Relaxed structures from a DFT study of O2 adsorbed on Co(0001)

They can include metastable forms and reference structures, such as a clean host or a free molecule. Learned potentials proposed many of the starting structures, and made any amorphous part.

A slab (Co64O2, net moment 104.9 μB), relaxed in rev-vdW-DF2 with the first 32 atoms held:
66
Lattice="9.913 0 0 -4.9565 8.5849 0 0 0 22.5" pbc="T T F"
Co 0 1.431 6
Co 2.478 1.431 6
Co 4.957 1.431 6
Co 7.435 1.431 6
Co -1.239 3.577 6
Co 1.239 3.577 6
Co 3.717 3.577 6
Co 6.196 3.577 6
Co -2.478 5.723 6
Co 0 5.723 6
Co 2.478 5.723 6
Co 4.957 5.723 6
Co -3.717 7.87 6
Co -1.239 7.87 6
Co 1.239 7.87 6
Co 3.717 7.87 6
Co 1.239 0.715 8.001
Co 3.717 0.715 8.001
Co 6.196 0.715 8.001
Co 8.674 0.715 8.001
Co 0 2.862 8.001
Co 2.478 2.862 8.001
Co 4.957 2.862 8.001
Co 7.435 2.862 8.001
Co -1.239 5.008 8.001
Co 1.239 5.008 8.001
Co 3.717 5.008 8.001
Co 6.196 5.008 8.001
Co -2.478 7.154 8.001
Co 0 7.154 8.001
Co 2.478 7.154 8.001
Co 4.957 7.154 8.001
Co 0 1.42 10.039
Co 2.484 1.427 10.033
Co 4.962 1.427 10.033
Co 7.439 1.423 10.035
Co -1.234 3.574 10.022
Co 1.248 3.582 10.039
Co 3.72 3.578 10.04
Co 6.199 3.575 10.03
Co -2.475 5.721 10.03
Co 0.009 5.723 10.035
Co -3.718 7.866 10.04
Co -1.234 7.867 10.033
Co 2.485 5.731 10.063
Co 4.954 5.725 10.062
Co 1.256 7.859 10.061
Co 3.714 7.86 10.063
Co 1.278 0.732 11.967
Co 3.729 0.708 11.972
Co 6.169 0.733 11.967
Co 8.677 0.781 12.027
Co 2.483 2.818 11.967
Co 0 2.861 11.951
Co 4.973 2.855 11.966
Co 7.439 2.865 11.963
Co -1.241 5.002 11.963
Co 1.183 4.971 12.027
Co 6.214 4.997 11.969
Co -2.464 7.142 11.967
Co -0.029 7.167 11.967
Co 3.778 4.935 12.05
Co 5.049 7.137 12.05
Co 2.44 7.176 12.175
O 2.459 5.576 13.163
O 3.834 7.959 13.162

A slab (Co64O2, net moment 104.3 μB), relaxed in rev-vdW-DF2 with the first 32 atoms held:
66
Lattice="9.913 0 0 -4.9565 8.5849 0 0 0 22.5" pbc="T T F"
Co 0 1.431 6
Co 2.478 1.431 6
Co 4.957 1.431 6
Co 7.435 1.431 6
Co -1.239 3.577 6
Co 1.239 3.577 6
Co 3.717 3.577 6
Co 6.196 3.577 6
Co -2.478 5.723 6
Co 0 5.723 6
Co 2.478 5.723 6
Co 4.957 5.723 6
Co -3.717 7.87 6
Co -1.239 7.87 6
Co 1.239 7.87 6
Co 3.717 7.87 6
Co 1.239 0.715 8.001
Co 3.717 0.715 8.001
Co 6.196 0.715 8.001
Co 8.674 0.715 8.001
Co 0 2.862 8.001
Co 2.478 2.862 8.001
Co 4.957 2.862 8.001
Co 7.435 2.862 8.001
Co -1.239 5.008 8.001
Co 1.239 5.008 8.001
Co 3.717 5.008 8.001
Co 6.196 5.008 8.001
Co -2.478 7.154 8.001
Co 0 7.154 8.001
Co 2.478 7.154 8.001
Co 4.957 7.154 8.001
Co 2.483 1.429 10.05
Co 4.964 1.432 10.025
Co 7.441 1.429 10.015
Co 3.724 3.577 10.018
Co 6.204 3.578 10.023
Co -2.473 5.721 10.022
Co 0.005 5.716 10.049
Co 2.487 5.717 10.018
Co 4.966 5.724 10.031
Co -3.711 7.868 10.022
Co -1.237 7.864 10.015
Co 1.247 7.864 10.025
Co 3.727 7.869 10.021
Co 0.013 1.441 10.06
Co -1.22 3.573 10.062
Co 1.248 3.575 10.098
Co -2.478 7.151 11.946
Co 1.226 0.67 12.041
Co 3.755 0.694 11.96
Co 6.202 0.712 11.959
Co 8.647 0.705 11.953
Co 7.414 2.837 11.955
Co 4.968 2.863 11.957
Co -1.286 5.014 12.043
Co 3.721 5.005 11.952
Co 6.194 5.003 11.962
Co 0 7.188 11.96
Co 2.488 7.156 11.956
Co 4.956 7.151 11.961
Co 2.566 2.863 12.064
Co 1.285 5.077 12.064
Co -0.039 2.836 12.229
O 1.381 2.046 13.207
O -0.012 4.455 13.21

A slab (Co64O2, net moment 104.2 μB), relaxed in rev-vdW-DF2 with the first 32 atoms held:
66
Lattice="9.913 0 0 -4.9565 8.5849 0 0 0 22.5" pbc="T T F"
Co 0 1.431 6
Co 2.478 1.431 6
Co 4.957 1.431 6
Co 7.435 1.431 6
Co -1.239 3.577 6
Co 1.239 3.577 6
Co 3.717 3.577 6
Co 6.196 3.577 6
Co -2.478 5.723 6
Co 0 5.723 6
Co 2.478 5.723 6
Co 4.957 5.723 6
Co -3.717 7.87 6
Co -1.239 7.87 6
Co 1.239 7.87 6
Co 3.717 7.87 6
Co 1.239 0.715 8.001
Co 3.717 0.715 8.001
Co 6.196 0.715 8.001
Co 8.674 0.715 8.001
Co 0 2.862 8.001
Co 2.478 2.862 8.001
Co 4.957 2.862 8.001
Co 7.435 2.862 8.001
Co -1.239 5.008 8.001
Co 1.239 5.008 8.001
Co 3.717 5.008 8.001
Co 6.196 5.008 8.001
Co -2.478 7.154 8.001
Co 0 7.154 8.001
Co 2.478 7.154 8.001
Co 4.957 7.154 8.001
Co 0.009 1.426 10.028
Co 2.486 1.426 10.036
Co 4.961 1.425 10.037
Co 7.439 1.425 10.029
Co -1.232 3.573 10.037
Co 1.248 3.572 10.028
Co 3.726 3.579 10.033
Co 6.201 3.57 10.029
Co -2.469 5.722 10.029
Co 0.007 5.722 10.029
Co -3.715 7.862 10.033
Co -1.232 7.868 10.037
Co 1.251 7.863 10.034
Co 2.49 5.722 10.067
Co 4.961 5.72 10.067
Co 3.724 7.86 10.067
Co 1.242 0.715 11.971
Co 3.721 0.713 11.979
Co 6.201 0.715 11.973
Co 8.677 0.748 11.967
Co 0.007 2.858 11.972
Co 2.48 2.86 11.971
Co 4.965 2.858 11.972
Co 7.44 2.858 11.972
Co -1.234 5.005 11.973
Co 1.212 4.989 11.967
Co 6.234 4.986 11.969
Co -2.471 7.149 11.972
Co 0.003 7.149 11.973
Co 3.723 4.971 12.066
Co 2.453 7.169 12.069
Co 4.991 7.167 12.066
O 3.731 6.431 13.355
O 3.735 6.432 14.694
